Relaxed crystal structures

Lu2Fe2Ge2C (C2/m), relaxed in r2SCAN:
{"group": "C2/m", "cell": {"a": 10.585, "b": 3.685, "c": 6.921, "beta": 125.37}, "sites": [["Lu", "4i", 0.4379, 0, 0.7195], ["Fe", "4i", 0.1991, 0, 0.072], ["Ge", "4i", 0.1461, 0, 0.6667], ["C", "2a", 0, 0, 0]]}

LuFe2Ge2 (I4/mmm), relaxed in r2SCAN:
{"group": "I4/mmm", "cell": {"a": 3.856, "c": 10.855}, "sites": [["Lu", "2a", 0, 0, 0], ["Fe", "4d", 0, 0.5, 0.25], ["Ge", "4e", 0, 0, 0.3877]]}

Rh2FeGe (I4/mmm), relaxed in r2SCAN:
{"group": "I4/mmm", "cell": {"a": 3.994, "c": 6.758}, "sites": [["Rh", "4d", 0, 0.5, 0.25], ["Fe", "2a", 0, 0, 0], ["Ge", "2b", 0, 0, 0.5]]}

LuFeCuGe2 (I-4m2), relaxed in r2SCAN:
{"group": "I-4m2", "cell": {"a": 4.002, "c": 10.143}, "sites": [["Lu", "2a", 0, 0, 0], ["Fe", "2c", 0, 0.5, 0.25], ["Cu", "2d", 0, 0.5, 0.75], ["Ge", "4e", 0, 0, 0.3784]]}

Tc2FeGe (Fm-3m), relaxed in r2SCAN:
{"group": "Fm-3m", "cell": {"a": 5.983}, "sites": [["Tc", "8c", 0.25, 0.25, 0.25], ["Fe", "4a", 0, 0, 0], ["Ge", "4b", 0.5, 0.5, 0.5]]}

Tc2FeGe (Fm-3m), relaxed in PBE:
{"group": "Fm-3m", "cell": {"a": 6.014}, "sites": [["Tc", "8c", 0.25, 0.25, 0.25], ["Fe", "4a", 0, 0, 0], ["Ge", "4b", 0.5, 0.5, 0.5]]}

TcFeOsGe (F-43m), relaxed in r2SCAN:
{"group": "F-43m", "cell": {"a": 5.988}, "sites": [["Fe", "4a", 0, 0, 0], ["Ge", "4b", 0.5, 0.5, 0.5], ["Os", "4c", 0.25, 0.25, 0.25], ["Tc", "4d", 0.75, 0.75, 0.75]]}

VTc4FeGe2 (P4/mmm), relaxed in PBE:
{"group": "P4/mmm", "cell": {"a": 4.264, "c": 6.052}, "sites": [["Fe", "1a", 0, 0, 0], ["V", "1d", 0.5, 0.5, 0.5], ["Ge", "1c", 0.5, 0.5, 0], ["Ge", "1b", 0, 0, 0.5], ["Tc", "4i", 0, 0.5, 0.2458]]}

Tc3Fe2RuGe2 (P-4m2), relaxed in r2SCAN:
{"group": "P-4m2", "cell": {"a": 4.225, "c": 5.985}, "sites": [["Ru", "1a", 0, 0, 0], ["Tc", "1b", 0.5, 0.5, 0], ["Tc", "1c", 0.5, 0.5, 0.5], ["Tc", "1d", 0, 0, 0.5], ["Fe", "2g", 0, 0.5, 0.2515], ["Ge", "2g", 0, 0.5, 0.7547]]}

Tc4Fe2GeSi (R-3m), relaxed in PBE:
{"group": "R-3m", "cell": {"a": 4.228, "c": 20.632}, "sites": [["Si", "3a", 0, 0, 0], ["Ge", "3b", 0, 0, 0.5], ["Fe", "6c", 0, 0, 0.2503], ["Tc", "6c", 0, 0, 0.1231], ["Tc", "6c", 0, 0, 0.3732]]}

Tc4Fe2AlGe (R-3m), relaxed in PBE:
{"group": "R-3m", "cell": {"a": 4.255, "c": 20.77}, "sites": [["Al", "3a", 0, 0, 0], ["Ge", "3b", 0, 0, 0.5], ["Fe", "6c", 0, 0, 0.2532], ["Tc", "6c", 0, 0, 0.127], ["Tc", "6c", 0, 0, 0.3765]]}

Tc4MnFeGe2 (P4/mmm), relaxed in r2SCAN:
{"group": "P4/mmm", "cell": {"a": 4.232, "c": 6.013}, "sites": [["Fe", "1a", 0, 0, 0], ["Mn", "1d", 0.5, 0.5, 0.5], ["Ge", "1c", 0.5, 0.5, 0], ["Ge", "1b", 0, 0, 0.5], ["Tc", "4i", 0, 0.5, 0.2477]]}

Tc4Fe2GeSb (R-3m), relaxed in r2SCAN:
{"group": "R-3m", "cell": {"a": 4.309, "c": 21.184}, "sites": [["Sb", "3a", 0, 0, 0], ["Ge", "3b", 0, 0, 0.5], ["Fe", "6c", 0, 0, 0.2482], ["Tc", "6c", 0, 0, 0.1281], ["Tc", "6c", 0, 0, 0.3789]]}

Fe3Ru4Ge (Im-3m), relaxed in r2SCAN:
{"group": "Im-3m", "cell": {"a": 5.938}, "sites": [["Ge", "2a", 0, 0, 0], ["Fe", "6b", 0, 0.5, 0.5], ["Ru", "8c", 0.25, 0.25, 0.25]]}

Fe3Ru4Ge (Im-3m), relaxed in PBE:
{"group": "Im-3m", "cell": {"a": 5.951}, "sites": [["Ge", "2a", 0, 0, 0], ["Fe", "6b", 0, 0.5, 0.5], ["Ru", "8c", 0.25, 0.25, 0.25]]}
